Relaxed structures from a DFT study of these cases:
- Hf (P63/mmc)
- pseudomorphic Hf on V(100)

They can include metastable forms and reference structures, such as a clean host or a free molecule. Learned potentials proposed many of the starting structures, and made any amorphous part.

Whole layers (HfV10, net moment 0.2 μB), relaxed in r2SCAN+rVV10 with the first 2 atoms held:
11
Lattice="2.9752 0 0 0 2.9752 0 0 0 35.4" pbc="T T F"
V 0 0 2
V 1.488 1.488 3.488
V 2.974 0 4.961
V 1.485 1.488 6.474
V 2.968 0 7.953
V 1.476 1.488 9.438
V 2.959 0 10.924
V 1.47 1.488 12.426
V 2.958 0 13.911
V 1.471 1.488 15.362
Hf 2.959 0 17.153

Whole layers (HfV10, net moment 0.3 μB), relaxed in PBEsol with the first 2 atoms held:
11
Lattice="2.9587 0 0 0 2.9587 0 0 0 35.2035" pbc="T T F"
V 0 0 1.989
V 1.479 1.479 3.468
V 0 0 4.903
V 1.481 1.479 6.424
V 0.003 0 7.892
V 1.483 1.479 9.368
V 0.004 0 10.845
V 1.482 1.479 12.338
V 0 0 13.821
V 1.477 1.479 15.256
Hf 2.957 0 17.028

Whole layers (HfV10, net moment 0.2 μB), relaxed in rev-vdW-DF2 with the first 2 atoms held:
11
Lattice="2.976 0 0 0 2.976 0 0 0 35.4096" pbc="T T F"
V 0 0 2
V 1.488 1.488 3.489
V 0.001 0 4.934
V 1.49 1.488 6.463
V 0.003 0 7.939
V 1.492 1.488 9.424
V 0.004 0 10.909
V 1.489 1.488 12.41
V 2.974 0 13.903
V 1.484 1.488 15.346
Hf 2.971 0 17.127

Whole layers (HfV10, net moment 0.1 μB), relaxed in RPBE with the first 2 atoms held:
11
Lattice="3.0213 0 0 0 3.0213 0 0 0 35.9483" pbc="T T F"
V 0 0 2.031
V 1.511 1.511 3.542
V 0.001 0 5.017
V 1.512 1.51 6.561
V 0.003 0 8.062
V 1.515 1.51 9.569
V 0.005 0 11.079
V 1.515 1.51 12.602
V 0.003 0 14.113
V 1.512 1.51 15.585
Hf 0.002 0 17.387

Whole layers (Hf2V10, net moment 2.3 μB), relaxed in r2SCAN+rVV10 with the first 2 atoms held:
12
Lattice="2.9752 0 0 0 2.9752 0 0 0 35.4" pbc="T T F"
V 0 0 2
V 1.488 1.488 3.488
V 0 0 4.963
V 1.488 1.488 6.472
V 0.002 0 7.948
V 1.491 1.488 9.438
V 0.005 0 10.918
V 1.494 1.488 12.419
V 0.005 0 13.909
V 1.491 1.488 15.322
Hf 0.003 0 17.348
Hf 1.491 1.488 19.523

Whole layers (Hf2V10, net moment 0.4 μB), relaxed in PBEsol with the first 2 atoms held:
12
Lattice="2.9587 0 0 0 2.9587 0 0 0 35.2035" pbc="T T F"
V 0 0 1.989
V 1.479 1.479 3.468
V 0.003 0 4.904
V 1.489 1.479 6.423
V 0.019 0 7.89
V 1.506 1.479 9.374
V 0.035 0 10.842
V 1.521 1.48 12.346
V 0.048 0 13.827
V 1.533 1.48 15.205
Hf 0.054 0 17.18
Hf 1.533 1.48 19.366

Whole layers (Hf2V10, net moment 0.4 μB), relaxed in rev-vdW-DF2 with the first 2 atoms held:
12
Lattice="2.976 0 0 0 2.976 0 0 0 35.4096" pbc="T T F"
V 0 0 2
V 1.488 1.488 3.489
V 2.975 0 4.934
V 1.484 1.488 6.462
V 2.969 0 7.937
V 1.478 1.488 9.43
V 2.962 0 10.906
V 1.469 1.488 12.418
V 2.95 0 13.91
V 1.455 1.488 15.294
Hf 2.942 0 17.283
Hf 1.455 1.488 19.485

Whole layers (Hf2V10, net moment 1 μB), relaxed in RPBE with the first 2 atoms held:
12
Lattice="3.0213 0 0 0 3.0213 0 0 0 35.9483" pbc="T T F"
V 0 0 2.031
V 1.511 1.511 3.542
V 0 0 5.018
V 1.511 1.511 6.559
V 0.001 0 8.059
V 1.512 1.511 9.575
V 0.002 0 11.071
V 1.512 1.511 12.607
V 3.02 0 14.119
V 1.505 1.511 15.522
Hf 3.015 0 17.553
Hf 1.504 1.511 19.766

Whole layers (Hf3V10, net moment 0.1 μB), relaxed in r2SCAN+rVV10 with the first 2 atoms held:
13
Lattice="2.9752 0 0 0 2.9752 0 0 0 35.4" pbc="T T F"
V 0 0 2
V 1.488 1.488 3.488
V 0 0 4.962
V 1.487 1.488 6.475
V 2.974 0 7.954
V 1.486 1.488 9.441
V 2.972 0 10.923
V 1.484 1.488 12.438
V 2.97 0 13.913
V 1.481 1.488 15.334
Hf 2.968 0 17.262
Hf 1.481 1.488 20.015
Hf 2.969 0 22.14

Whole layers (Hf3V10), relaxed in PBEsol with the first 2 atoms held:
13
Lattice="2.9587 0 0 0 2.9587 0 0 0 35.2035" pbc="T T F"
V 0 0 1.989
V 1.479 1.479 3.468
V 0 0 4.903
V 1.479 1.479 6.424
V 0 0 7.891
V 1.48 1.479 9.37
V 0 0 10.844
V 1.478 1.479 12.346
V 2.956 0 13.824
V 1.475 1.479 15.224
Hf 2.954 0 17.141
Hf 1.474 1.479 19.824
Hf 2.954 0 21.936

Whole layers (Hf3V10), relaxed in rev-vdW-DF2 with the first 2 atoms held:
13
Lattice="2.976 0 0 0 2.976 0 0 0 35.4096" pbc="T T F"
V 0 0 2.001
V 1.488 1.488 3.489
V 0 0 4.934
V 1.489 1.488 6.463
V 0.001 0 7.938
V 1.49 1.488 9.427
V 0.001 0 10.908
V 1.487 1.488 12.419
V 2.972 0 13.908
V 1.481 1.488 15.315
Hf 2.969 0 17.244
Hf 1.481 1.488 19.941
Hf 2.969 0 22.067

Whole layers (Hf3V10, net moment 0.2 μB), relaxed in RPBE with the first 2 atoms held:
13
Lattice="3.0213 0 0 0 3.0213 0 0 0 35.9483" pbc="T T F"
V 0 0 2.031
V 1.511 1.511 3.542
V 0 0 5.017
V 1.511 1.511 6.561
V 0.001 0 8.06
V 1.511 1.511 9.572
V 0.001 0 11.076
V 1.511 1.511 12.61
V 0 0 14.115
V 1.51 1.511 15.555
Hf 3.021 0 17.507
Hf 1.51 1.511 20.289
Hf 0 0 22.428

Whole layers (HfV10, net moment 3.1 μB), relaxed in r2SCAN+rVV10 with the first 2 atoms held:
11
Lattice="2.9752 0 0 0 2.9752 0 0 0 35.4" pbc="T T F"
V 0 0 2
V 1.488 1.488 3.488
V 2.974 0 4.963
V 1.485 1.488 6.476
V 2.97 0 7.949
V 1.48 1.488 9.425
V 2.967 0 10.935
V 1.479 1.488 12.416
V 2.967 0 13.841
Hf 1.48 1.488 15.811
V 2.967 0 17.819

Whole layers (HfV10), relaxed in PBEsol with the first 2 atoms held:
11
Lattice="2.9587 0 0 0 2.9587 0 0 0 35.2035" pbc="T T F"
V 0 0 1.989
V 1.479 1.479 3.468
V 0.001 0 4.901
V 1.482 1.48 6.424
V 0.002 0 7.891
V 1.48 1.48 9.348
V 2.956 2.958 10.858
V 1.475 1.476 12.348
V 2.955 2.952 13.718
Hf 1.478 1.472 15.655
V 0.001 2.951 17.518

Whole layers (HfV10), relaxed in rev-vdW-DF2 with the first 2 atoms held:
11
Lattice="2.976 0 0 0 2.976 0 0 0 35.4096" pbc="T T F"
V 0 0 2
V 1.488 1.488 3.489
V 0.001 0.001 4.932
V 1.49 1.49 6.464
V 0.002 0.003 7.939
V 1.486 1.491 9.406
V 2.968 0.003 10.924
V 1.477 1.489 12.424
V 2.964 2.973 13.803
Hf 1.478 1.486 15.754
V 2.969 2.974 17.636

Whole layers (HfV10, net moment 1.9 μB), relaxed in RPBE with the first 2 atoms held:
11
Lattice="3.0213 0 0 0 3.0213 0 0 0 35.9483" pbc="T T F"
V 0 0 2.031
V 1.511 1.511 3.542
V 0 0 5.016
V 1.511 1.511 6.562
V 0 0 8.06
V 1.511 1.511 9.552
V 0 0 11.092
V 1.511 1.511 12.606
V 3.021 0 14.008
Hf 1.51 1.511 16.017
V 3.02 0 17.977
